Relaxed surfaces of MnSbBiSeS3 (Cmc21)

Miller indices refer to the conventional cell with roughly a = 3.9 Å, b = 12.6 Å, c = 13.7 Å. A slab's termination, or an adsorbate's site, needn't be the most stable one. Unless it was free, the lattice is the bulk crystal's, which may come from another functional.

A (001) slab (4 Bi, 4 Mn, 12 S, 4 Sb and 4 Se atoms), relaxed in r2SCAN+rVV10 with the first 10 atoms held:
28
Lattice="6.5472 0 0 2.3116 7.4279 0 0 0 26.2259" pbc="T T F"
S 4.04 2.819 10.258
S 5.195 6.533 10.258
Bi 1.649 1.528 11.594
Bi 2.805 5.241 11.594
S 5.912 0.2 12.051
S 7.068 3.914 12.051
Se 3.548 2.971 14.174
Se 4.704 6.685 14.174
Sb 4.664 0.587 14.917
Sb 5.82 4.301 14.917
Se 4.243 0.71 7.249
Se 5.398 4.424 7.249
Sb 3.175 3.079 7.952
Sb 4.331 6.793 7.952
S 0.721 1.809 9.203
S 1.877 5.523 9.203
Mn 5.147 0.435 9.703
Mn 6.303 4.148 9.703
S 7.074 1.875 16.132
S 8.23 5.589 16.132
Mn 2.7 3.232 16.722
Mn 3.856 6.946 16.722
S 3.694 0.888 17.22
S 4.85 4.601 17.22
Bi 6.179 2.15 18.509
Bi 7.335 5.864 18.509
S 1.841 3.501 19.079
S 2.997 7.215 19.079

A (130) slab (8 Bi, 8 Mn, 24 S, 8 Sb and 8 Se atoms), relaxed in r2SCAN+rVV10 with the first 20 atoms held:
56
Lattice="8.5507 0 0 0 13.8887 0 0 0 26.4117" pbc="T T F"
S 5.755 0.585 11.002
Bi 8.471 1.921 11.129
S 2.553 2.378 11.332
S 1.576 9.323 12.236
Bi 4.208 8.865 12.439
S 6.924 7.529 12.566
Mn 0.934 6.994 12.838
Se 6.548 11.446 12.918
S 3.474 6.448 13.13
Sb 0.621 12.188 13.129
Sb 6.161 5.244 13.283
S 3.308 13.393 13.282
Se 0.234 4.501 13.494
Mn 5.848 0.049 13.574
S 8.409 0.585 13.846
Bi 2.574 1.921 13.973
S 5.206 2.378 14.175
S 4.23 9.323 15.08
Bi 6.862 8.865 15.282
S 1.027 7.529 15.41
Se 1.187 11.34 7.342
Sb 3.618 11.986 7.478
S 6.709 13.265 7.622
S 3.096 0.44 8.032
Mn 0.588 13.741 8.137
Bi 5.913 1.586 8.51
S 8.467 2.279 8.539
S 7.313 9.369 9.408
Bi 1.297 8.992 9.625
S 4.304 7.606 9.767
Se 3.972 11.405 10.067
Mn 6.806 7.102 10.166
Sb 6.604 11.95 10.161
S 0.74 6.519 10.253
Mn 3.199 0.11 10.526
Se 6.049 4.57 10.616
Sb 3.457 5.516 10.627
S 0.727 13.356 10.583
S 6.055 6.411 15.828
Se 0.733 11.514 15.796
Sb 3.325 12.46 15.785
Mn 3.582 7.055 15.886
Mn 8.526 0.157 16.245
S 6.042 13.463 16.159
Se 2.81 4.46 16.345
Sb 0.178 5.004 16.25
S 2.478 0.661 16.645
Bi 5.485 2.047 16.787
S 8.02 2.424 17.003
Bi 0.869 8.529 17.901
S 6.866 9.223 17.873
Mn 6.194 6.796 18.275
S 3.687 7.384 18.38
S 0.073 6.32 18.79
Sb 3.164 5.041 18.933
Se 5.595 4.395 19.069

A (012) slab (16 Bi, 16 Mn, 48 S, 16 Sb and 16 Se atoms), relaxed in r2SCAN+rVV10 with the first 60 atoms held:
112
Lattice="7.7793 0 0 -0.0028 28.6041 0 0 0 29.5331" pbc="T T F"
Mn 1.943 7.51 11.588
Mn 5.833 7.51 11.588
Bi 3.885 10.749 11.929
Bi 7.775 10.749 11.929
S 1.945 24.876 12.55
S 5.835 24.876 12.55
S 1.945 20.783 12.772
S 5.835 20.783 12.772
S 3.887 6.295 12.875
S 7.777 6.295 12.875
Se -0.001 28.6 12.91
Se 3.889 28.6 12.91
Bi 0.002 23.092 13.018
Bi 3.891 23.092 13.018
Mn -0.001 19.049 13.122
Mn 3.889 19.049 13.122
S 1.942 9.41 13.197
S 5.831 9.41 13.197
S 1.946 3.23 13.341
S 5.836 3.23 13.341
Sb 3.887 15.124 13.301
Sb 7.777 15.124 13.301
Se 1.942 13.212 13.513
Se 5.832 13.212 13.513
S 1.942 17.334 13.451
S 5.832 17.334 13.451
Sb 1.944 27.41 14.421
Sb 5.834 27.41 14.421
Mn -0.001 2.045 14.623
Mn 3.889 2.045 14.623
Bi 1.941 5.284 14.965
Bi 5.831 5.284 14.965
S 0.001 19.411 15.586
S 3.891 19.411 15.586
S 0.001 15.318 15.807
S 3.89 15.318 15.807
S 1.943 0.83 15.91
S 5.833 0.83 15.91
Se 1.945 23.135 15.946
Se 5.834 23.135 15.946
Bi 1.947 17.627 16.053
Bi 5.837 17.627 16.053
S 3.887 3.945 16.232
S 7.777 3.945 16.232
Mn 1.945 13.584 16.158
Mn 5.834 13.584 16.158
Sb 1.943 9.658 16.336
Sb 5.832 9.658 16.336
S -0.001 26.369 16.377
S 3.889 26.369 16.377
Se 3.888 7.747 16.549
Se 7.777 7.747 16.549
S -0.002 11.869 16.486
S 3.888 11.869 16.486
Sb 0 21.945 17.456
Sb 3.89 21.945 17.456
Mn 1.942 25.184 17.659
Mn 5.832 25.184 17.659
Bi 3.884 28.423 18
Bi 7.773 28.423 18
Sb -0.002 25.454 7.213
Sb 3.887 25.454 7.213
Se 1.943 23.663 7.377
Se 5.832 23.664 7.378
S 3.886 26.08 9.502
S 7.775 26.08 9.502
Se 1.945 5.545 9.882
Se 5.834 5.545 9.882
Mn 1.94 24.529 10.103
Mn 5.829 24.529 10.103
Sb 1.94 20.486 10.309
Sb 5.83 20.486 10.309
S 3.881 8.84 10.355
S 7.77 8.84 10.355
S 3.886 22.708 10.461
S 7.776 22.708 10.461
Se 3.886 18.607 10.557
Se 7.776 18.607 10.557
Sb 0.001 4.351 11.326
Sb 3.89 4.351 11.326
S 1.947 13.959 18.631
S 5.836 13.96 18.631
S 1.946 9.885 18.852
S 5.835 9.885 18.852
S -0.002 23.964 18.918
S 3.887 23.964 18.918
Bi 0.004 12.151 19.021
Bi 3.893 12.151 19.021
Se 0 17.619 19.077
Se 3.889 17.619 19.077
Mn 0.007 8.019 19.175
Mn 3.897 8.02 19.175
S 1.941 27.135 19.293
S 5.83 27.135 19.293
S 1.945 20.894 19.495
S 5.835 20.894 19.496
S 1.951 6.465 19.667
S 5.84 6.465 19.668
Sb 1.945 16.723 20.666
Sb 5.834 16.723 20.666
Mn 0.003 19.833 20.995
Mn 3.892 19.833 20.995
Bi 1.942 22.958 21.021
Bi 5.831 22.958 21.022
S 0.002 8.831 21.763
S 3.892 8.831 21.763
Bi 1.947 7.141 22.045
Bi 5.837 7.142 22.045
S 1.948 18.612 22.11
S 5.838 18.612 22.11
S -0.003 21.839 22.437
S 3.887 21.839 22.437

A (023) slab (12 Bi, 12 Mn, 36 S, 12 Sb and 12 Se atoms), relaxed in r2SCAN+rVV10 with the first 38 atoms held:
84
Lattice="7.7793 0 0 1.9427 23.3373 0 0 0 28.0245" pbc="T T F"
S 1.942 10.037 11.59
S 5.831 10.037 11.59
S 3.887 6.907 11.676
S 7.777 6.907 11.676
Se 3.892 0.666 12.531
Se 7.781 0.666 12.531
S 1.946 3.928 12.538
S 5.836 3.928 12.538
S 3.891 20.264 12.659
S 7.78 20.264 12.659
S 3.89 16.235 13.41
S 7.78 16.235 13.41
Bi 1.947 18.556 13.354
Bi 5.837 18.556 13.354
Bi 1.941 6.176 13.88
Bi 5.831 6.176 13.88
Mn 3.889 2.92 13.963
Mn 7.779 2.92 13.963
Mn 1.945 14.561 13.984
Mn 5.834 14.561 13.984
Sb 3.89 23.019 14.183
Sb 7.779 23.019 14.183
S 3.888 12.904 14.532
S 7.777 12.904 14.532
Sb 1.943 10.692 14.671
Sb 5.832 10.692 14.671
Se 3.888 8.825 15.13
Se 7.777 8.825 15.13
S 3.887 5.013 15.311
S 7.777 5.013 15.311
S 1.943 1.883 15.397
S 5.833 1.883 15.397
Se 3.89 18.979 16.251
Se 7.78 18.979 16.251
S 1.945 22.242 16.258
S 5.834 22.242 16.258
S 1.947 15.24 16.379
S 5.836 15.24 16.379
Sb 1.942 20.196 7.295
Sb 5.832 20.196 7.296
Se 3.887 18.446 7.703
Se 7.777 18.446 7.702
S 3.879 8.975 8.745
S 7.769 8.975 8.745
Se 1.945 5.659 8.774
Se 5.834 5.659 8.774
S 1.94 21.117 9.487
S 5.83 21.117 9.488
Mn 1.934 7.91 10.028
Mn 5.824 7.91 10.028
Bi 3.886 11.01 10.145
Bi 7.776 11.01 10.145
Mn 3.883 19.676 10.27
Mn 7.773 19.676 10.27
Sb 3.89 4.761 10.428
Sb 7.78 4.761 10.428
S 1.941 17.877 10.859
S 5.831 17.877 10.859
Sb 3.884 15.72 10.985
Sb 7.774 15.72 10.985
Se 1.942 13.854 11.44
Se 5.831 13.854 11.44
Bi 3.893 13.511 17.006
Bi 7.783 13.511 17.006
S 1.946 11.229 17.124
S 5.836 11.229 17.124
Bi 3.889 1.137 17.551
Bi 7.778 1.137 17.551
Mn 3.897 9.423 17.695
Mn 7.787 9.423 17.695
Mn 3.893 21.411 17.876
Mn 7.783 21.411 17.875
Sb 1.945 18.285 17.954
Sb 5.835 18.285 17.954
S 1.952 7.939 18.377
S 5.84 7.939 18.377
S 1.944 0.197 19.107
S 5.834 0.197 19.107
S 1.95 20.324 19.15
S 5.839 20.324 19.15
S 3.892 10.549 20.158
S 7.782 10.549 20.154
Bi 1.947 8.906 20.65
Bi 5.838 8.905 20.649
